Relaxed structures from a DFT study of the etch step (*Si)2(*SiH)Si(OH) + HF(g) → (*Si)2SiF(OH) + *SiH2 (HF breaking the Si-Si dimer bond) on Si(100)-(2×1), with one H on each dimer atom

They can include metastable forms and reference structures, such as a clean host or a free molecule. Learned potentials proposed many of the starting structures, and made any amorphous part.

A slab (FH25OSi56), relaxed in r2SCAN+rVV10 with the first 32 atoms held:
83
Lattice="10.8715 0 0 0 10.8715 0 0 0 25" pbc="T T F"
H 0.806 0.806 6.005
H 6.239 0.804 6
H 1.912 1.912 6.005
H 7.35 1.914 6
H 3.524 3.524 6.005
H 8.957 3.522 6
H 4.63 4.63 6.005
H 10.068 4.632 6
H 0.804 6.239 6
H 6.242 6.242 6.005
H 7.348 7.348 6.005
H 1.914 7.35 6
H 3.522 8.957 6
H 8.959 8.959 6.005
H 4.632 10.068 6
H 10.066 10.066 6.005
Si 0 0 6.928
Si 5.436 0 6.928
Si 2.718 2.718 6.928
Si 8.154 2.718 6.928
Si 0 5.436 6.928
Si 5.436 5.436 6.928
Si 2.718 8.154 6.928
Si 8.154 8.154 6.928
Si 4.077 1.359 8.287
Si 9.513 1.359 8.287
Si 1.359 4.077 8.287
Si 6.795 4.077 8.287
Si 4.077 6.795 8.287
Si 9.513 6.795 8.287
Si 1.359 9.513 8.287
Si 6.795 9.513 8.287
Si 8.132 0.022 9.644
Si 5.461 2.692 9.643
Si 10.849 2.741 9.644
Si 8.175 5.413 9.641
Si 2.695 5.46 9.643
Si 0.023 8.131 9.644
Si 5.41 8.178 9.644
Si 2.74 10.851 9.643
Si 1.357 1.358 10.922
Si 4.079 4.076 10.913
Si 6.794 6.795 10.916
Si 9.516 9.515 10.921
Si 6.795 1.356 11.085
Si 9.509 4.077 11.08
Si 1.361 6.799 11.083
Si 4.072 9.514 11.083
Si 2.728 2.714 12.232
Si 5.439 5.429 12.231
Si 8.153 8.154 12.231
Si 0.009 10.863 12.244
Si 8.157 2.715 12.484
Si 10.865 5.442 12.475
Si 2.714 8.161 12.489
Si 5.435 10.866 12.485
Si 9.589 1.279 13.725
Si 4.001 1.427 13.729
Si 1.425 4 13.708
Si 6.724 4.149 13.725
Si 4.163 6.732 13.713
Si 9.436 6.875 13.723
Si 6.869 9.431 13.725
Si 1.283 9.582 13.75
Si 0.515 2.205 14.936
Si 4.932 3.218 14.937
Si 3.23 4.933 14.896
Si 7.651 5.941 14.94
Si 8.656 10.362 14.943
Si 2.217 0.501 14.959
Si 5.949 7.642 14.952
Si 10.358 8.659 14.958
H 0.141 2.604 16.33
H 5.282 2.87 16.348
H 8.037 5.559 16.332
H 5.578 8.014 16.346
F 2.632 8.059 16.337
H 8.273 10.745 16.334
H 2.593 0.153 16.358
O 2.821 5.508 16.437
H 10.697 8.278 16.357
H 2.667 7.119 16.482
H 2.277 4.943 16.994

A slab (FH25OSi56), relaxed in r2SCAN+rVV10 with the first 32 atoms held:
83
Lattice="10.8715 0 0 0 10.8715 0 0 0 25" pbc="T T F"
H 0.806 0.806 6.005
H 6.239 0.804 6
H 1.912 1.912 6.005
H 7.35 1.914 6
H 3.524 3.524 6.005
H 8.957 3.522 6
H 4.63 4.63 6.005
H 10.068 4.632 6
H 0.804 6.239 6
H 6.242 6.242 6.005
H 7.348 7.348 6.005
H 1.914 7.35 6
H 3.522 8.957 6
H 8.959 8.959 6.005
H 4.632 10.068 6
H 10.066 10.066 6.005
Si 0 0 6.928
Si 5.436 0 6.928
Si 2.718 2.718 6.928
Si 8.154 2.718 6.928
Si 0 5.436 6.928
Si 5.436 5.436 6.928
Si 2.718 8.154 6.928
Si 8.154 8.154 6.928
Si 4.077 1.359 8.287
Si 9.513 1.359 8.287
Si 1.359 4.077 8.287
Si 6.795 4.077 8.287
Si 4.077 6.795 8.287
Si 9.513 6.795 8.287
Si 1.359 9.513 8.287
Si 6.795 9.513 8.287
Si 8.131 0.024 9.644
Si 5.46 2.695 9.644
Si 10.847 2.742 9.642
Si 8.173 5.413 9.643
Si 2.695 5.459 9.645
Si 0.024 8.131 9.643
Si 5.412 8.175 9.643
Si 2.741 10.849 9.643
Si 1.358 1.361 10.916
Si 4.081 4.08 10.919
Si 6.792 6.793 10.92
Si 9.514 9.512 10.917
Si 6.797 1.36 11.085
Si 9.509 4.076 11.081
Si 1.359 6.795 11.085
Si 4.077 9.511 11.08
Si 0.002 -0.001 12.233
Si 2.727 2.714 12.23
Si 5.44 5.431 12.244
Si 8.156 8.152 12.23
Si 8.155 2.721 12.49
Si 10.861 5.441 12.479
Si 2.719 8.154 12.485
Si 5.44 10.864 12.478
Si 9.587 1.278 13.726
Si 4.009 1.427 13.716
Si 1.422 3.998 13.709
Si 6.726 4.154 13.742
Si 4.161 6.729 13.733
Si 9.426 6.867 13.73
Si 6.87 9.428 13.719
Si 1.281 9.586 13.725
Si 2.22 0.501 14.938
Si 0.515 2.201 14.936
Si 4.934 3.208 14.938
Si 3.225 4.916 14.906
Si 10.363 8.657 14.942
Si 8.658 10.359 14.942
Si 7.644 5.946 14.971
Si 5.948 7.655 14.966
H 2.595 0.132 16.335
H 0.149 2.591 16.333
H 5.27 2.834 16.342
H 5.566 8.084 16.338
H 10.742 8.281 16.337
H 8.28 10.737 16.336
H 8.048 5.57 16.355
O 2.838 5.404 16.482
H 2.167 4.886 16.937
H 4.289 5.555 17.26
F 5.213 5.576 17.473

A slab (FH25OSi56), relaxed in r2SCAN+rVV10 with the first 32 atoms held:
83
Lattice="10.8715 0 0 0 10.8715 0 0 0 25" pbc="T T F"
H 0.806 0.806 6.005
H 6.239 0.804 6
H 1.912 1.912 6.005
H 7.35 1.914 6
H 3.524 3.524 6.005
H 8.957 3.522 6
H 4.63 4.63 6.005
H 10.068 4.632 6
H 0.804 6.239 6
H 6.242 6.242 6.005
H 7.348 7.348 6.005
H 1.914 7.35 6
H 3.522 8.957 6
H 8.959 8.959 6.005
H 4.632 10.068 6
H 10.066 10.066 6.005
Si 0 0 6.928
Si 5.436 0 6.928
Si 2.718 2.718 6.928
Si 8.154 2.718 6.928
Si 0 5.436 6.928
Si 5.436 5.436 6.928
Si 2.718 8.154 6.928
Si 8.154 8.154 6.928
Si 4.077 1.359 8.287
Si 9.513 1.359 8.287
Si 1.359 4.077 8.287
Si 6.795 4.077 8.287
Si 4.077 6.795 8.287
Si 9.513 6.795 8.287
Si 1.359 9.513 8.287
Si 6.795 9.513 8.287
Si 8.131 0.022 9.643
Si 5.46 2.694 9.643
Si 10.849 2.742 9.643
Si 8.174 5.413 9.643
Si 2.694 5.459 9.644
Si 0.024 8.13 9.644
Si 5.412 8.177 9.643
Si 2.74 10.851 9.643
Si 1.36 1.362 10.92
Si 4.078 4.076 10.917
Si 6.792 6.795 10.919
Si 9.513 9.512 10.918
Si 6.795 1.357 11.085
Si 9.512 4.078 11.08
Si 1.359 6.795 11.085
Si 4.075 9.513 11.081
Si 2.722 2.721 12.238
Si 5.433 5.435 12.236
Si 8.154 8.151 12.234
Si 0.002 10.87 12.233
Si 8.16 2.714 12.482
Si 10.867 5.436 12.482
Si 2.72 8.156 12.484
Si 5.44 10.863 12.483
Si 9.592 1.279 13.726
Si 3.998 1.417 13.722
Si 1.426 4.002 13.725
Si 6.732 4.156 13.719
Si 4.149 6.72 13.729
Si 9.435 6.869 13.726
Si 6.872 9.429 13.728
Si 1.282 9.587 13.726
Si 2.206 0.505 14.949
Si 0.505 2.211 14.949
Si 4.919 3.232 14.895
Si 10.367 8.656 14.948
Si 8.663 10.36 14.943
Si 3.196 4.939 14.957
Si 7.648 5.943 14.951
Si 5.942 7.642 14.95
H 2.59 0.128 16.342
H 0.125 2.587 16.341
H 5.307 2.856 16.31
H 8.03 5.556 16.34
H 5.566 8.025 16.342
H 10.745 8.28 16.341
H 8.284 10.741 16.336
O 2.698 5.303 16.488
H 3.407 5.468 17.123
H 5.383 4.235 17.288
F 5.268 5.07 17.697

A slab (FH25OSi56), relaxed in r2SCAN+rVV10 with the first 32 atoms held:
83
Lattice="10.8715 0 0 0 10.8715 0 0 0 25" pbc="T T F"
H 0.806 0.806 6.005
H 6.239 0.804 6
H 1.912 1.912 6.005
H 7.35 1.914 6
H 3.524 3.524 6.005
H 8.957 3.522 6
H 4.63 4.63 6.005
H 10.068 4.632 6
H 0.804 6.239 6
H 6.242 6.242 6.005
H 7.348 7.348 6.005
H 1.914 7.35 6
H 3.522 8.957 6
H 8.959 8.959 6.005
H 4.632 10.068 6
H 10.066 10.066 6.005
Si 0 0 6.928
Si 5.436 0 6.928
Si 2.718 2.718 6.928
Si 8.154 2.718 6.928
Si 0 5.436 6.928
Si 5.436 5.436 6.928
Si 2.718 8.154 6.928
Si 8.154 8.154 6.928
Si 4.077 1.359 8.287
Si 9.513 1.359 8.287
Si 1.359 4.077 8.287
Si 6.795 4.077 8.287
Si 4.077 6.795 8.287
Si 9.513 6.795 8.287
Si 1.359 9.513 8.287
Si 6.795 9.513 8.287
Si 8.132 0.022 9.644
Si 5.461 2.692 9.642
Si 10.849 2.741 9.644
Si 8.175 5.413 9.641
Si 2.695 5.459 9.643
Si 0.023 8.132 9.643
Si 5.411 8.177 9.644
Si 2.739 10.851 9.643
Si 1.357 1.358 10.922
Si 4.079 4.075 10.913
Si 6.794 6.795 10.916
Si 9.516 9.514 10.921
Si 6.796 1.356 11.086
Si 9.51 4.077 11.08
Si 1.36 6.798 11.082
Si 4.073 9.515 11.082
Si 2.727 2.714 12.232
Si 5.44 5.428 12.23
Si 8.154 8.153 12.232
Si 0.009 10.864 12.244
Si 8.158 2.715 12.485
Si 10.865 5.441 12.476
Si 2.714 8.161 12.485
Si 5.436 10.867 12.485
Si 9.59 1.279 13.727
Si 4.001 1.427 13.729
Si 1.426 4.001 13.709
Si 6.724 4.149 13.725
Si 4.163 6.731 13.708
Si 9.437 6.874 13.724
Si 6.87 9.432 13.725
Si 1.284 9.582 13.75
Si 0.515 2.206 14.937
Si 4.932 3.218 14.937
Si 3.231 4.934 14.898
Si 7.651 5.94 14.941
Si 5.948 7.641 14.949
Si 8.656 10.362 14.944
Si 2.216 0.502 14.958
Si 10.357 8.659 14.957
H 0.143 2.604 16.331
H 5.285 2.867 16.346
H 8.034 5.559 16.334
H 5.573 8.013 16.341
H 8.273 10.743 16.337
H 2.593 0.151 16.356
O 2.821 5.514 16.436
F 2.621 8.072 16.393
H 10.698 8.274 16.356
H 2.665 7.13 16.512
H 2.315 4.94 17.017

A slab (FH25OSi56), relaxed in r2SCAN+rVV10 with the first 32 atoms held:
83
Lattice="10.8715 0 0 0 10.8715 0 0 0 25" pbc="T T F"
H 0.806 0.806 6.005
H 6.239 0.804 6
H 1.912 1.912 6.005
H 7.35 1.914 6
H 3.524 3.524 6.005
H 8.957 3.522 6
H 4.63 4.63 6.005
H 10.068 4.632 6
H 0.804 6.239 6
H 6.242 6.242 6.005
H 7.348 7.348 6.005
H 1.914 7.35 6
H 3.522 8.957 6
H 8.959 8.959 6.005
H 4.632 10.068 6
H 10.066 10.066 6.005
Si 0 0 6.928
Si 5.436 0 6.928
Si 2.718 2.718 6.928
Si 8.154 2.718 6.928
Si 0 5.436 6.928
Si 5.436 5.436 6.928
Si 2.718 8.154 6.928
Si 8.154 8.154 6.928
Si 4.077 1.359 8.287
Si 9.513 1.359 8.287
Si 1.359 4.077 8.287
Si 6.795 4.077 8.287
Si 4.077 6.795 8.287
Si 9.513 6.795 8.287
Si 1.359 9.513 8.287
Si 6.795 9.513 8.287
Si 8.127 0.026 9.642
Si -0.001 2.732 9.643
Si 5.46 2.694 9.647
Si 8.16 5.419 9.642
Si 2.694 5.46 9.646
Si 0.022 8.132 9.64
Si 5.421 8.154 9.643
Si 2.735 10.866 9.642
Si 4.076 4.078 10.921
Si 9.511 9.515 10.911
Si 1.393 1.388 10.963
Si 9.514 4.075 11.036
Si 6.766 6.76 10.963
Si 4.078 9.511 11.036
Si 6.795 1.359 11.089
Si 1.356 6.798 11.081
Si 0.002 0.01 12.224
Si 8.143 8.153 12.223
Si 2.764 2.762 12.31
Si 5.392 5.39 12.31
Si 10.84 5.43 12.446
Si 2.724 8.185 12.446
Si 8.182 2.737 12.452
Si 5.417 10.844 12.452
Si 9.592 1.291 13.713
Si 1.38 4.029 13.732
Si 4.125 6.773 13.732
Si 9.422 6.865 13.704
Si 6.862 9.433 13.712
Si 1.289 9.603 13.705
Si 4.034 1.397 13.752
Si 6.756 4.12 13.752
Si 10.348 8.678 14.889
Si 8.652 10.373 14.92
Si 2.208 0.506 14.955
Si 0.499 2.21 14.953
Si 7.648 5.946 14.954
Si 5.944 7.655 14.952
Si 5.667 2.487 15.05
Si 2.699 5.456 15.06
H 6.718 1.436 15.211
H 1.168 6.944 15.913
F 3.616 4.543 16.004
O 1.848 6.31 16.162
H 2.56 0.11 16.35
H 0.111 2.575 16.346
H 8.045 5.594 16.349
H 5.579 8.044 16.346
H 10.725 8.298 16.29
H 8.316 10.709 16.333
H 5.274 2.879 16.421

A slab (FH25OSi56), relaxed in r2SCAN+rVV10 with the first 32 atoms held:
83
Lattice="10.8715 0 0 0 10.8715 0 0 0 25" pbc="T T F"
H 0.806 0.806 6.006
H 6.239 0.804 6
H 1.912 1.912 6.006
H 7.35 1.914 6
H 3.524 3.524 6.006
H 8.957 3.522 6
H 4.63 4.63 6.006
H 10.068 4.632 6
H 0.804 6.239 6
H 6.242 6.242 6.006
H 7.348 7.348 6.006
H 1.914 7.35 6
H 3.522 8.957 6
H 8.959 8.959 6.006
H 4.632 10.068 6
H 10.066 10.066 6.006
Si 0 0 6.928
Si 5.436 0 6.928
Si 2.718 2.718 6.928
Si 8.154 2.718 6.928
Si 0 5.436 6.928
Si 5.436 5.436 6.928
Si 2.718 8.154 6.928
Si 8.154 8.154 6.928
Si 4.077 1.359 8.287
Si 9.513 1.359 8.287
Si 1.359 4.077 8.287
Si 6.795 4.077 8.287
Si 4.077 6.795 8.287
Si 9.513 6.795 8.287
Si 1.359 9.513 8.287
Si 6.795 9.513 8.287
Si 8.132 0.023 9.644
Si 5.462 2.692 9.645
Si 10.87 2.734 9.646
Si 8.159 5.42 9.642
Si 2.693 5.461 9.646
Si 0.022 8.131 9.643
Si 5.42 8.157 9.645
Si 2.733 10.866 9.642
Si 4.076 4.076 10.919
Si 9.512 9.514 10.919
Si 1.387 1.381 10.964
Si 9.515 4.08 11.038
Si 6.772 6.766 10.961
Si 4.073 9.512 11.04
Si 6.796 1.358 11.088
Si 1.356 6.8 11.085
Si 0.006 0.003 12.239
Si 8.146 8.152 12.235
Si 2.762 2.755 12.302
Si 5.402 5.388 12.3
Si 8.183 2.736 12.451
Si 10.839 5.435 12.454
Si 2.719 8.187 12.458
Si 5.416 10.844 12.452
Si 9.587 1.289 13.715
Si 4.031 1.396 13.747
Si 1.381 4.019 13.726
Si 6.759 4.12 13.745
Si 4.143 6.774 13.721
Si 9.432 6.876 13.725
Si 6.861 9.438 13.718
Si 1.281 9.592 13.735
Si 10.348 8.678 14.938
Si 8.651 10.372 14.923
Si 2.211 0.504 14.96
Si 0.498 2.204 14.951
Si 2.666 5.501 15.017
Si 7.65 5.944 14.953
Si 5.949 7.655 14.957
Si 5.623 2.53 15.057
H 6.657 1.496 15.357
O 1.724 6.618 15.772
F 3.426 4.674 16.166
H 0.116 2.58 16.346
H 5.573 8.033 16.35
H 8.295 10.73 16.327
H 2.568 0.129 16.359
H 5.136 3.028 16.363
H 8.033 5.587 16.352
H 1.039 6.322 16.378
H 10.648 8.358 16.363
